Relaxed structures from a DFT study of the W adatom on bcc W(310)

They can include metastable forms and reference structures, such as a clean host or a free molecule. Learned potentials proposed many of the starting structures, and made any amorphous part.

A slab (W71), relaxed in r2SCAN with the first 28 atoms held:
71
Lattice="11.0915 5.0106 0 0 10.0212 0 0 0 24" pbc="T T F"
W 1.584 2.004 6.5
W 0 7.015 6.5
W 3.169 7.015 6.5
W 6.338 7.015 6.5
W 9.507 7.015 6.5
W 4.753 12.025 6.5
W 7.923 12.025 6.5
W 0 4.008 7.502
W 3.169 4.008 7.502
W 6.338 4.009 7.502
W 1.584 9.019 7.502
W 4.753 9.019 7.502
W 7.923 9.019 7.502
W 9.507 14.03 7.502
W 0 1.002 8.504
W 1.584 6.013 8.504
W 4.753 6.013 8.504
W 7.923 6.013 8.504
W 3.169 11.023 8.504
W 6.338 11.023 8.504
W 9.507 11.023 8.504
W 1.584 3.006 9.506
W 4.753 3.006 9.506
W 0 8.017 9.506
W 3.169 8.017 9.506
W 6.338 8.017 9.506
W 9.507 8.017 9.506
W 7.923 13.028 9.506
W 0 5.022 10.506
W 3.169 5.022 10.506
W 6.336 5.02 10.511
W 9.507 5.021 10.505
W 1.585 10.028 10.498
W 4.754 10.031 10.506
W 7.924 10.03 10.511
W 3.177 2.009 11.509
W 1.584 7.009 11.513
W 4.755 7.01 11.508
W 7.915 7.009 11.507
W 11.084 7.02 11.509
W 6.345 12.02 11.507
W 9.506 12.02 11.508
W 1.584 4.003 12.499
W 4.764 4.002 12.478
W 7.921 3.993 12.492
W 3.176 9.005 12.503
W 6.34 9.003 12.492
W 9.496 9.012 12.479
W 11.084 14.015 12.502
W 1.584 0.988 13.465
W 3.175 6.011 13.53
W 6.331 6.025 13.542
W 9.499 6.018 13.513
W 4.762 11.028 13.513
W 7.929 11.036 13.542
W 11.085 11.021 13.53
W 0.008 2.995 14.55
W 3.161 2.996 14.55
W 6.339 3.065 14.505
W 1.584 8.036 14.52
W 4.75 8.048 14.506
W 7.922 8.075 14.505
W 9.511 13.058 14.506
W 4.756 4.924 15.324
W 7.956 4.92 15.324
W 1.584 5.048 15.322
W 6.305 9.931 15.324
W 9.504 9.934 15.324
W 0.036 0.035 15.368
W 3.132 10.057 15.367
W 1.584 1.907 16.285

A slab (W157), relaxed in r2SCAN with the first 84 atoms held:
157
Lattice="9.507 -10.0212 0 9.507 10.0212 0 0 0 27" pbc="T T F"
W 6.338 -4.008 6.5
W 9.507 -4.008 6.5
W 12.676 -4.008 6.5
W 1.585 1.002 6.5
W 4.753 1.002 6.5
W 7.923 1.002 6.5
W 11.091 1.002 6.5
W 14.26 1.002 6.5
W 17.429 1.002 6.5
W 6.338 6.013 6.5
W 9.507 6.013 6.5
W 12.676 6.013 6.5
W 9.507 -7.015 7.502
W 4.754 -2.004 7.502
W 7.922 -2.004 7.502
W 11.091 -2.004 7.502
W 14.26 -2.004 7.502
W 3.169 3.006 7.502
W 6.338 3.006 7.502
W 9.507 3.006 7.502
W 12.676 3.006 7.502
W 15.845 3.006 7.502
W 7.922 8.017 7.502
W 11.091 8.017 7.502
W 4.753 -5.011 8.504
W 7.923 -5.011 8.504
W 11.091 -5.011 8.504
W 0 0 8.504
W 3.169 0 8.504
W 6.338 0 8.504
W 9.507 0 8.504
W 12.676 0 8.504
W 15.845 0 8.504
W 4.753 5.011 8.504
W 7.922 5.011 8.504
W 11.091 5.011 8.504
W 7.923 -8.017 9.506
W 11.091 -8.017 9.506
W 3.169 -3.006 9.506
W 6.338 -3.006 9.506
W 9.507 -3.006 9.506
W 12.676 -3.006 9.506
W 15.845 -3.006 9.506
W 4.753 2.004 9.506
W 7.923 2.004 9.506
W 11.091 2.004 9.506
W 14.26 2.004 9.506
W 9.507 7.015 9.506
W 6.338 -6.013 10.508
W 9.507 -6.013 10.508
W 12.676 -6.013 10.508
W 1.585 -1.002 10.508
W 4.753 -1.002 10.508
W 7.923 -1.002 10.508
W 11.091 -1.002 10.508
W 14.26 -1.002 10.508
W 17.429 -1.002 10.508
W 6.338 4.008 10.508
W 9.507 4.008 10.508
W 12.676 4.008 10.508
W 9.507 -9.019 11.511
W 4.753 -4.008 11.511
W 7.922 -4.008 11.511
W 11.091 -4.008 11.511
W 14.26 -4.008 11.511
W 3.169 1.002 11.511
W 6.338 1.002 11.511
W 9.507 1.002 11.511
W 12.676 1.002 11.511
W 15.845 1.002 11.511
W 7.922 6.013 11.511
W 11.091 6.013 11.511
W 7.923 -7.015 12.513
W 11.091 -7.015 12.513
W 3.169 -2.004 12.513
W 6.338 -2.004 12.513
W 9.507 -2.004 12.513
W 12.676 -2.004 12.513
W 15.845 -2.004 12.513
W 4.753 3.006 12.513
W 7.923 3.006 12.513
W 11.091 3.006 12.513
W 14.26 3.006 12.513
W 9.507 8.017 12.513
W 6.338 -5.016 13.515
W 9.508 -5.016 13.519
W 12.676 -5.014 13.511
W 1.583 -0.006 13.513
W 4.753 -0.006 13.501
W 7.923 -0.006 13.513
W 11.093 -0.007 13.514
W 14.26 -0.009 13.515
W 17.428 -0.007 13.514
W 6.338 5.008 13.511
W 9.506 5.006 13.519
W 12.676 5.005 13.515
W 9.499 -8.032 14.513
W 4.753 -3.019 14.52
W 7.92 -3.023 14.515
W 11.09 -3.019 14.522
W 14.26 -3.023 14.523
W 3.161 2 14.517
W 6.346 2 14.517
W 9.515 1.989 14.513
W 12.677 1.987 14.524
W 15.844 1.987 14.524
W 7.924 7.002 14.522
W 11.094 6.998 14.515
W 7.92 -6.026 15.505
W 11.082 -6.025 15.489
W 3.163 -1.016 15.512
W 6.344 -1.016 15.512
W 9.511 -1.018 15.501
W 12.675 -1.017 15.507
W 15.846 -1.018 15.507
W 4.753 3.997 15.51
W 7.931 3.996 15.489
W 11.094 3.995 15.505
W 14.26 3.996 15.504
W 9.503 9.003 15.501
W 6.337 -4.004 16.549
W 9.499 -3.995 16.549
W 12.668 -4.012 16.537
W 1.576 1.01 16.527
W 4.753 0.993 16.476
W 7.931 1.01 16.527
W 11.091 1.005 16.544
W 14.261 1.002 16.544
W 17.43 1.005 16.544
W 6.346 6.01 16.537
W 9.514 6.026 16.549
W 12.677 6.017 16.549
W 9.506 -6.957 17.508
W 4.753 -1.953 17.513
W 7.918 -1.971 17.515
W 11.084 -1.952 17.53
W 14.261 -1.979 17.538
W 12.679 3.047 17.525
W 15.842 3.047 17.525
W 9.508 3.064 17.508
W 7.93 8.069 17.53
W 11.096 8.05 17.515
W 3.174 3 17.561
W 6.332 3 17.561
W 7.913 -5.088 18.334
W 11.091 -5.061 18.327
W 9.481 -0.088 18.333
W 12.67 -0.074 18.329
W 15.851 -0.074 18.329
W 11.101 4.934 18.334
W 14.26 4.925 18.334
W 4.753 5.002 18.333
W 7.923 4.96 18.327
W 9.533 9.933 18.333
W 3.205 0.04 18.381
W 6.302 0.04 18.381
W 4.753 1.919 19.292

A slab (W157), relaxed in r2SCAN with the first 84 atoms held:
157
Lattice="9.507 -10.0212 0 9.507 10.0212 0 0 0 27" pbc="T T F"
W 6.338 -4.008 6.5
W 9.507 -4.008 6.5
W 12.676 -4.008 6.5
W 1.585 1.002 6.5
W 4.753 1.002 6.5
W 7.923 1.002 6.5
W 11.091 1.002 6.5
W 14.26 1.002 6.5
W 17.429 1.002 6.5
W 6.338 6.013 6.5
W 9.507 6.013 6.5
W 12.676 6.013 6.5
W 9.507 -7.015 7.502
W 4.754 -2.004 7.502
W 7.922 -2.004 7.502
W 11.091 -2.004 7.502
W 14.26 -2.004 7.502
W 3.169 3.006 7.502
W 6.338 3.006 7.502
W 9.507 3.006 7.502
W 12.676 3.006 7.502
W 15.845 3.006 7.502
W 7.922 8.017 7.502
W 11.091 8.017 7.502
W 4.753 -5.011 8.504
W 7.923 -5.011 8.504
W 11.091 -5.011 8.504
W 0 0 8.504
W 3.169 0 8.504
W 6.338 0 8.504
W 9.507 0 8.504
W 12.676 0 8.504
W 15.845 0 8.504
W 4.753 5.011 8.504
W 7.922 5.011 8.504
W 11.091 5.011 8.504
W 7.923 -8.017 9.506
W 11.091 -8.017 9.506
W 3.169 -3.006 9.506
W 6.338 -3.006 9.506
W 9.507 -3.006 9.506
W 12.676 -3.006 9.506
W 15.845 -3.006 9.506
W 4.753 2.004 9.506
W 7.923 2.004 9.506
W 11.091 2.004 9.506
W 14.26 2.004 9.506
W 9.507 7.015 9.506
W 6.338 -6.013 10.508
W 9.507 -6.013 10.508
W 12.676 -6.013 10.508
W 1.585 -1.002 10.508
W 4.753 -1.002 10.508
W 7.923 -1.002 10.508
W 11.091 -1.002 10.508
W 14.26 -1.002 10.508
W 17.429 -1.002 10.508
W 6.338 4.008 10.508
W 9.507 4.008 10.508
W 12.676 4.008 10.508
W 9.507 -9.019 11.511
W 4.753 -4.008 11.511
W 7.922 -4.008 11.511
W 11.091 -4.008 11.511
W 14.26 -4.008 11.511
W 3.169 1.002 11.511
W 6.338 1.002 11.511
W 9.507 1.002 11.511
W 12.676 1.002 11.511
W 15.845 1.002 11.511
W 7.922 6.013 11.511
W 11.091 6.013 11.511
W 7.923 -7.015 12.513
W 11.091 -7.015 12.513
W 3.169 -2.004 12.513
W 6.338 -2.004 12.513
W 9.507 -2.004 12.513
W 12.676 -2.004 12.513
W 15.845 -2.004 12.513
W 4.753 3.006 12.513
W 7.923 3.006 12.513
W 11.091 3.006 12.513
W 14.26 3.006 12.513
W 9.507 8.017 12.513
W 6.339 -5.018 13.512
W 9.508 -5.013 13.512
W 12.675 -5.013 13.512
W 1.585 -0.006 13.511
W 4.751 -0.009 13.51
W 7.921 -0.005 13.515
W 11.091 -0.006 13.515
W 14.262 -0.005 13.515
W 17.432 -0.009 13.511
W 6.337 5.004 13.512
W 9.507 5.003 13.511
W 12.676 5.003 13.511
W 9.509 -8.026 14.513
W 4.755 -3.021 14.511
W 7.921 -3.016 14.522
W 11.091 -3.018 14.523
W 14.261 -3.016 14.522
W 3.167 1.995 14.513
W 6.331 1.986 14.522
W 9.503 1.986 14.521
W 12.68 1.986 14.521
W 15.852 1.986 14.522
W 7.92 7 14.511
W 11.091 7.006 14.517
W 7.925 -6.016 15.503
W 11.091 -6.019 15.497
W 3.183 -1.004 15.52
W 6.333 -1.019 15.506
W 9.504 -1.013 15.507
W 12.679 -1.013 15.507
W 15.849 -1.019 15.506
W 4.751 4.005 15.503
W 7.915 3.986 15.499
W 11.091 3.99 15.502
W 14.268 3.986 15.499
W 9.492 9.017 15.519
W 6.342 -4.002 16.54
W 9.506 -3.997 16.543
W 12.677 -3.997 16.543
W 1.584 1.015 16.514
W 4.775 1.04 16.521
W 11.092 1.007 16.546
W 17.408 1.04 16.522
W 6.334 6.019 16.54
W 9.486 5.992 16.52
W 12.697 5.992 16.52
W 7.929 1.003 16.551
W 14.254 1.003 16.551
W 9.507 -6.969 17.514
W 4.751 -1.971 17.5
W 7.928 -1.953 17.535
W 11.091 -1.952 17.523
W 14.255 -1.953 17.535
W 3.168 3.052 17.514
W 6.338 3.054 17.526
W 9.508 3.052 17.53
W 12.675 3.051 17.53
W 15.845 3.054 17.526
W 11.091 7.947 17.522
W 7.925 8.051 17.499
W 7.917 -5.077 18.329
W 11.091 -5.078 18.325
W 6.281 -0.057 18.318
W 9.509 -0.069 18.335
W 12.674 -0.069 18.335
W 15.902 -0.057 18.318
W 4.759 4.944 18.329
W 7.917 4.923 18.326
W 14.266 4.924 18.326
W 11.092 4.981 18.316
W 3.174 -0.007 18.404
W 9.505 10.012 18.405
W 1.59 -1.284 19.836

A slab (W71), relaxed in r2SCAN with the first 28 atoms held:
71
Lattice="11.0915 5.0106 0 0 10.0212 0 0 0 24" pbc="T T F"
W 1.584 2.004 6.5
W 0 7.015 6.5
W 3.169 7.015 6.5
W 6.338 7.015 6.5
W 9.507 7.015 6.5
W 4.753 12.025 6.5
W 7.923 12.025 6.5
W 0 4.008 7.502
W 3.169 4.008 7.502
W 6.338 4.009 7.502
W 1.584 9.019 7.502
W 4.753 9.019 7.502
W 7.923 9.019 7.502
W 9.507 14.03 7.502
W 0 1.002 8.504
W 1.584 6.013 8.504
W 4.753 6.013 8.504
W 7.923 6.013 8.504
W 3.169 11.023 8.504
W 6.338 11.023 8.504
W 9.507 11.023 8.504
W 1.584 3.006 9.506
W 4.753 3.006 9.506
W 0 8.017 9.506
W 3.169 8.017 9.506
W 6.338 8.017 9.506
W 9.507 8.017 9.506
W 7.923 13.028 9.506
W 0.003 5.019 10.503
W 3.169 5.018 10.502
W 6.335 5.019 10.504
W 9.504 5.017 10.506
W 1.585 10.031 10.504
W 4.753 10.031 10.504
W 7.926 10.028 10.506
W 3.169 2.007 11.511
W 1.585 7.013 11.505
W 4.753 7.013 11.505
W 7.92 7.008 11.515
W 11.085 7.012 11.504
W 6.344 12.022 11.504
W 9.509 12.018 11.515
W 1.569 4.01 12.507
W 4.769 4.011 12.507
W 7.921 3.996 12.497
W 3.169 9.012 12.484
W 6.344 9.009 12.488
W 9.509 9.006 12.497
W 11.086 14.02 12.488
W 1.564 0.984 13.512
W 3.169 6.028 13.502
W 9.511 6.016 13.54
W 6.362 6.053 13.511
W 4.774 11.005 13.512
W 7.919 11.027 13.54
W 11.068 11.063 13.511
W 3.169 2.948 14.508
W 0.009 3.041 14.489
W 6.33 3.041 14.489
W 1.585 8.053 14.509
W 4.753 8.053 14.509
W 7.925 8.067 14.525
W 9.504 13.077 14.525
W 7.861 4.949 15.309
W 6.344 9.926 15.32
W 3.169 9.986 15.3
W 9.569 9.961 15.309
W 11.085 14.937 15.32
W 1.576 5.007 15.398
W 4.762 5.007 15.397
W 3.169 3.73 16.824

A slab (W71), relaxed in r2SCAN with the first 28 atoms held:
71
Lattice="11.0915 5.0106 0 0 10.0212 0 0 0 24" pbc="T T F"
W 1.584 2.004 6.5
W 0 7.015 6.5
W 3.169 7.015 6.5
W 6.338 7.015 6.5
W 9.507 7.015 6.5
W 4.753 12.025 6.5
W 7.923 12.025 6.5
W 0 4.008 7.502
W 3.169 4.008 7.502
W 6.338 4.009 7.502
W 1.584 9.019 7.502
W 4.753 9.019 7.502
W 7.923 9.019 7.502
W 9.507 14.03 7.502
W 0 1.002 8.504
W 1.584 6.013 8.504
W 4.753 6.013 8.504
W 7.923 6.013 8.504
W 3.169 11.023 8.504
W 6.338 11.023 8.504
W 9.507 11.023 8.504
W 1.584 3.006 9.506
W 4.753 3.006 9.506
W 0 8.017 9.506
W 3.169 8.017 9.506
W 6.338 8.017 9.506
W 9.507 8.017 9.506
W 7.923 13.028 9.506
W 0 5.022 10.506
W 3.167 5.02 10.511
W 6.338 5.021 10.505
W 9.507 5.017 10.498
W 1.585 10.031 10.506
W 4.755 10.03 10.511
W 7.923 10.032 10.506
W 0.007 2.009 11.509
W 3.176 1.999 11.507
W 1.585 7.01 11.509
W 4.746 7.009 11.507
W 7.915 7.02 11.509
W 6.337 12.021 11.508
W 9.507 12.02 11.513
W 1.595 4.002 12.479
W 4.752 3.993 12.492
W 7.916 3.994 12.503
W 0.007 9.005 12.503
W 3.17 9.003 12.492
W 6.327 9.012 12.479
W 9.507 9.013 12.498
W 1.593 1.007 13.513
W 0.006 6.01 13.53
W 3.163 6.025 13.542
W 6.33 6.018 13.513
W 9.507 5.999 13.464
W 4.76 11.036 13.542
W 7.917 11.021 13.53
W 6.342 3.037 14.506
W 3.17 3.066 14.504
W 1.581 8.048 14.506
W 7.93 8.006 14.549
W 11.084 8.006 14.55
W 4.752 8.075 14.505
W 9.507 13.047 14.519
W 1.587 4.926 15.324
W 4.788 4.92 15.324
W 3.135 9.931 15.324
W 6.336 9.937 15.323
W 9.505 10.054 15.323
W 7.959 5.046 15.368
W 11.055 5.046 15.368
W 9.507 6.917 16.285
